Relaxed surfaces of BNCu2 (P-3m1)

Miller indices refer to the conventional cell with roughly a = 2.5 Å, c = 31.3 Å. A slab's termination, or an adsorbate's site, needn't be the most stable one. Unless it was free, the lattice is the bulk crystal's, which may come from another functional.

A (0001) slab (4 B, 8 Cu and 4 N atoms), relaxed in r2SCAN:
16
Lattice="2.5057 0 0 -1.2529 2.17 0 0 0 42.2244" pbc="T T F"
N 1.253 0.723 7.023
B 0 1.447 7.025
B 1.253 0.723 10.48
N 0 1.447 10.476
Cu 0 1.447 13.845
Cu 1.253 0.723 15.907
Cu 0 0 17.983
Cu 0 1.447 20.071
Cu 1.253 0.723 22.153
Cu 0 0 24.242
Cu 0 1.447 26.317
Cu 1.253 0.723 28.38
N 1.253 0.723 31.748
B 0 1.447 31.744
B 1.253 0.723 35.2
N 0 1.447 35.201
